Relaxed structures from a DFT study of cyclo[CCCHCHCH] adsorbed on Sc/Si-terminated ScSi(010) (axes c < a < b)

They can include metastable forms and reference structures, such as a clean host or a free molecule. Learned potentials proposed many of the starting structures, and made any amorphous part.

A slab (C5H3Sc32Si32), relaxed in rev-vdW-DF2 with the first 32 atoms held:
72
Lattice="10.8048 0 0 -0.896 10.7675 0 0 0 25" pbc="T T F"
Sc 0.619 0.673 6
Sc 6.022 0.673 6
Sc 3.096 3.365 6
Sc 8.499 3.365 6
Sc 0.171 6.057 6
Sc 5.574 6.057 6
Sc 2.648 8.749 6
Sc 8.051 8.749 6
Si 3.321 0.673 6.562
Si 8.723 0.673 6.562
Si 0.395 3.365 6.562
Si 5.798 3.365 6.562
Si 2.873 6.057 6.562
Si 8.275 6.057 6.562
Si -0.053 8.749 6.562
Si 5.35 8.749 6.562
Si 4.559 2.019 8.182
Si 9.961 2.019 8.182
Si 1.634 4.711 8.182
Si 7.036 4.711 8.182
Si 4.111 7.403 8.182
Si 9.514 7.403 8.182
Si 1.186 10.095 8.182
Si 6.588 10.095 8.182
Sc 1.858 2.019 8.744
Sc 7.26 2.019 8.744
Sc 4.335 4.711 8.744
Sc 9.738 4.711 8.744
Sc 1.41 7.403 8.744
Sc 6.812 7.403 8.744
Sc 3.887 10.095 8.744
Sc 9.289 10.095 8.744
Sc 4.594 2.026 10.932
Sc 1.637 4.747 10.93
Sc 7.053 4.695 10.94
Sc 4.091 7.421 10.941
Sc 9.509 7.366 10.932
Sc 6.553 10.088 10.93
Sc 9.972 2.009 10.959
Sc 1.179 10.101 10.957
Si 7.28 2.007 11.516
Si 1.901 2.067 11.451
Si 4.346 4.725 11.477
Si 9.751 4.692 11.517
Si 1.394 7.418 11.523
Si 6.799 7.39 11.477
Si 9.245 10.047 11.451
Si 3.871 10.11 11.523
Si 0.638 0.656 12.937
Si 3.13 3.411 13.108
Si 8.008 8.712 13.108
Si 6.031 0.677 13.185
Si 8.508 3.357 13.165
Si 0.168 6.047 13.185
Si 5.571 6.059 13.154
Si 2.631 8.765 13.172
Sc 8.771 0.642 13.648
Sc 0.43 3.318 13.648
Sc 5.807 3.373 13.575
Sc 8.268 6.046 13.575
Sc 2.877 6.071 13.576
Sc 5.335 8.743 13.576
Sc -0.109 8.804 13.65
Sc 3.26 0.724 13.65
C 1.306 1.06 14.855
C -0.605 10.722 14.855
C 10.04 0.382 15.75
C 0.79 2.075 15.751
H 1.348 2.953 16.102
H 8.316 10.518 16.101
C 10.368 1.64 16.298
H 9.791 2.17 17.059

A slab (C5H3Sc32Si32), relaxed in rev-vdW-DF2 with the first 32 atoms held:
72
Lattice="10.8048 0 0 -0.896 10.7675 0 0 0 25" pbc="T T F"
Sc 0.619 0.673 6
Sc 6.022 0.673 6
Sc 3.096 3.365 6
Sc 8.499 3.365 6
Sc 0.171 6.057 6
Sc 5.574 6.057 6
Sc 2.648 8.749 6
Sc 8.051 8.749 6
Si 3.321 0.673 6.562
Si 8.723 0.673 6.562
Si 0.395 3.365 6.562
Si 5.798 3.365 6.562
Si 2.873 6.057 6.562
Si 8.275 6.057 6.562
Si -0.053 8.749 6.562
Si 5.35 8.749 6.562
Si 4.559 2.019 8.182
Si 9.961 2.019 8.182
Si 1.634 4.711 8.182
Si 7.036 4.711 8.182
Si 4.111 7.403 8.182
Si 9.514 7.403 8.182
Si 1.186 10.095 8.182
Si 6.588 10.095 8.182
Sc 1.858 2.019 8.744
Sc 7.26 2.019 8.744
Sc 4.335 4.711 8.744
Sc 9.738 4.711 8.744
Sc 1.41 7.403 8.744
Sc 6.812 7.403 8.744
Sc 3.887 10.095 8.744
Sc 9.289 10.095 8.744
Sc 4.598 2.025 10.929
Sc 9.959 2.028 10.925
Sc 1.636 4.744 10.945
Sc 7.061 4.7 10.937
Sc 4.097 7.422 10.944
Sc 9.516 7.355 10.94
Sc 1.195 10.08 10.95
Sc 6.545 10.083 10.93
Si 9.226 10.029 11.429
Si 7.279 2.007 11.501
Si 1.902 2.079 11.476
Si 4.34 4.719 11.481
Si 9.762 4.698 11.537
Si 1.396 7.404 11.533
Si 6.804 7.39 11.482
Si 3.879 10.104 11.526
Si 0.604 0.625 12.812
Si 3.129 3.415 13.128
Si 8.499 3.367 13.137
Si 8.031 8.726 13.143
Si 6.055 0.677 13.185
Si 0.173 6.026 13.223
Si 5.571 6.061 13.154
Si 2.642 8.754 13.193
Sc 8.83 0.68 13.587
Sc 5.806 3.37 13.569
Sc 8.263 6.047 13.587
Sc 2.878 6.059 13.596
Sc 5.353 8.75 13.586
Sc -0.083 8.791 13.615
Sc 3.305 0.715 13.652
Sc 0.371 3.153 13.823
C 0.236 0.804 14.717
C 1.585 1.308 15.032
C 10.09 1.58 15.509
H 9.012 1.419 15.698
C 1.391 2.351 15.999
C 0.018 2.498 16.302
H 2.189 2.942 16.451
H 10.387 3.168 17.044

A slab (C5H3Sc32Si32), relaxed in rev-vdW-DF2 with the first 32 atoms held:
72
Lattice="10.8048 0 0 -0.896 10.7675 0 0 0 25" pbc="T T F"
Sc 0.619 0.673 6
Sc 6.022 0.673 6
Sc 3.096 3.365 6
Sc 8.499 3.365 6
Sc 0.171 6.057 6
Sc 5.574 6.057 6
Sc 2.648 8.749 6
Sc 8.051 8.749 6
Si 3.321 0.673 6.562
Si 8.723 0.673 6.562
Si 0.395 3.365 6.562
Si 5.798 3.365 6.562
Si 2.873 6.057 6.562
Si 8.275 6.057 6.562
Si -0.053 8.749 6.562
Si 5.35 8.749 6.562
Si 4.559 2.019 8.182
Si 9.961 2.019 8.182
Si 1.634 4.711 8.182
Si 7.036 4.711 8.182
Si 4.111 7.403 8.182
Si 9.514 7.403 8.182
Si 1.186 10.095 8.182
Si 6.588 10.095 8.182
Sc 1.858 2.019 8.744
Sc 7.26 2.019 8.744
Sc 4.335 4.711 8.744
Sc 9.738 4.711 8.744
Sc 1.41 7.403 8.744
Sc 6.812 7.403 8.744
Sc 3.887 10.095 8.744
Sc 9.289 10.095 8.744
Sc 4.565 2.013 10.938
Sc 9.959 2.027 10.944
Sc 1.627 4.716 10.938
Sc 7.037 4.692 10.94
Sc 4.092 7.402 10.94
Sc 9.532 7.385 10.92
Sc 1.194 10.093 10.944
Sc 6.569 10.111 10.92
Si 1.856 2.017 11.494
Si 7.266 2.021 11.508
Si 4.334 4.71 11.487
Si 9.73 4.701 11.508
Si 1.411 7.409 11.508
Si 6.79 7.378 11.504
Si 3.878 10.086 11.508
Si 9.312 10.119 11.48
Si 8.055 8.753 12.959
Si 0.623 0.677 13.14
Si 6.015 0.68 13.129
Si 5.562 6.044 13.147
Si 0.178 6.051 13.129
Si 3.095 3.364 13.157
Si 8.5 3.351 13.185
Si 2.635 8.748 13.185
Sc 3.316 0.674 13.582
Sc 0.397 3.361 13.582
Sc 5.795 3.366 13.579
Sc 2.874 6.054 13.579
Sc 8.292 6.117 13.643
Sc 5.408 8.771 13.643
Sc 8.719 0.612 13.656
Sc -0.113 8.74 13.656
C 8.437 8.061 14.896
C 7.333 9.077 14.896
C 9.453 8.575 15.788
C 7.761 10.132 15.789
H 8.02 0.182 16.154
H -0.484 8.008 16.153
C 9.027 9.81 16.326
H 9.555 10.384 17.089

A slab (C5H3Sc32Si32), relaxed in rev-vdW-DF2 with the first 32 atoms held:
72
Lattice="10.8048 0 0 -0.896 10.7675 0 0 0 25" pbc="T T F"
Sc 0.619 0.673 6
Sc 6.022 0.673 6
Sc 3.096 3.365 6
Sc 8.499 3.365 6
Sc 0.171 6.057 6
Sc 5.574 6.057 6
Sc 2.648 8.749 6
Sc 8.051 8.749 6
Si 3.321 0.673 6.562
Si 8.723 0.673 6.562
Si 0.395 3.365 6.562
Si 5.798 3.365 6.562
Si 2.873 6.057 6.562
Si 8.275 6.057 6.562
Si -0.053 8.749 6.562
Si 5.35 8.749 6.562
Si 4.559 2.019 8.182
Si 9.961 2.019 8.182
Si 1.634 4.711 8.182
Si 7.036 4.711 8.182
Si 4.111 7.403 8.182
Si 9.514 7.403 8.182
Si 1.186 10.095 8.182
Si 6.588 10.095 8.182
Sc 1.858 2.019 8.744
Sc 7.26 2.019 8.744
Sc 4.335 4.711 8.744
Sc 9.738 4.711 8.744
Sc 1.41 7.403 8.744
Sc 6.812 7.403 8.744
Sc 3.887 10.095 8.744
Sc 9.289 10.095 8.744
Sc 7.061 4.713 10.932
Sc 4.115 7.419 10.928
Sc 9.514 7.378 10.933
Sc 6.572 10.089 10.928
Sc 4.551 2.034 10.974
Sc 9.966 1.997 10.974
Sc 1.656 4.707 10.975
Sc 1.17 10.101 10.974
Si 4.378 4.747 11.425
Si 9.255 10.047 11.424
Si 1.853 2.023 11.496
Si 7.259 2.017 11.497
Si 9.755 4.695 11.523
Si 1.411 7.404 11.497
Si 6.815 7.4 11.498
Si 3.877 10.103 11.521
Si 0.549 0.655 13.135
Si 3.108 3.435 13.142
Si 5.58 6.057 13.138
Si 8.051 8.743 13.139
Si 6.032 0.673 13.165
Si 8.492 3.357 13.177
Si 0.179 6.064 13.178
Si 2.649 8.738 13.164
Sc 8.705 0.652 13.575
Sc 0.42 3.342 13.64
Sc 5.789 3.376 13.574
Sc 2.892 6.075 13.575
Sc 8.275 6.057 13.584
Sc 5.356 8.743 13.575
Sc -0.064 8.755 13.574
Sc 3.332 0.66 13.727
C 1.377 1.465 14.758
C 2.364 2.536 14.761
C 1.795 0.51 15.75
C 3.347 2.196 15.754
H 4.203 2.815 16.039
H 0.352 10.374 16.033
C 3.005 0.953 16.335
H 3.561 0.438 17.119

A slab (C5H3Sc32Si32), relaxed in rev-vdW-DF2 with the first 32 atoms held:
72
Lattice="10.8048 0 0 -0.896 10.7675 0 0 0 25" pbc="T T F"
Sc 0.619 0.673 6
Sc 6.022 0.673 6
Sc 3.096 3.365 6
Sc 8.499 3.365 6
Sc 0.171 6.057 6
Sc 5.574 6.057 6
Sc 2.648 8.749 6
Sc 8.051 8.749 6
Si 3.321 0.673 6.562
Si 8.723 0.673 6.562
Si 0.395 3.365 6.562
Si 5.798 3.365 6.562
Si 2.873 6.057 6.562
Si 8.275 6.057 6.562
Si -0.053 8.749 6.562
Si 5.35 8.749 6.562
Si 4.559 2.019 8.182
Si 9.961 2.019 8.182
Si 1.634 4.711 8.182
Si 7.036 4.711 8.182
Si 4.111 7.403 8.182
Si 9.514 7.403 8.182
Si 1.186 10.095 8.182
Si 6.588 10.095 8.182
Sc 1.858 2.019 8.744
Sc 7.26 2.019 8.744
Sc 4.335 4.711 8.744
Sc 9.738 4.711 8.744
Sc 1.41 7.403 8.744
Sc 6.812 7.403 8.744
Sc 3.887 10.095 8.744
Sc 9.289 10.095 8.744
Sc 4.529 2.026 10.916
Sc 9.992 2.028 10.938
Sc 1.66 4.702 10.945
Sc 7.044 4.738 10.925
Sc 4.111 7.361 10.947
Sc 9.505 7.432 10.937
Sc 6.594 10.082 10.942
Sc 1.144 10.096 10.95
Si 3.815 10.023 11.449
Si 1.851 2.007 11.531
Si 7.299 2.06 11.456
Si 4.357 4.693 11.521
Si 9.753 4.723 11.466
Si 1.403 7.398 11.498
Si 6.809 7.402 11.516
Si 9.27 10.125 11.543
Si 5.966 0.69 12.821
Si 8.547 3.408 13.092
Si 8.05 8.756 13.143
Si 0.582 0.68 13.226
Si 3.111 3.354 13.18
Si 5.585 6.02 13.197
Si 0.174 6.058 13.153
Si 2.631 8.739 13.16
Sc 3.364 0.676 13.617
Sc 5.831 3.245 13.609
Sc 0.399 3.377 13.591
Sc 2.874 6.05 13.59
Sc 8.288 6.062 13.57
Sc -0.061 8.74 13.593
Sc 5.347 8.781 13.656
Sc 8.492 0.702 13.838
C 6.198 1.013 14.758
C 5.769 10.438 15.149
C 6.99 1.976 15.504
H 6.905 3.074 15.588
C 6.804 10.649 16.107
C 7.902 1.272 16.321
H 7.377 9.861 16.597
H 8.597 1.732 17.025
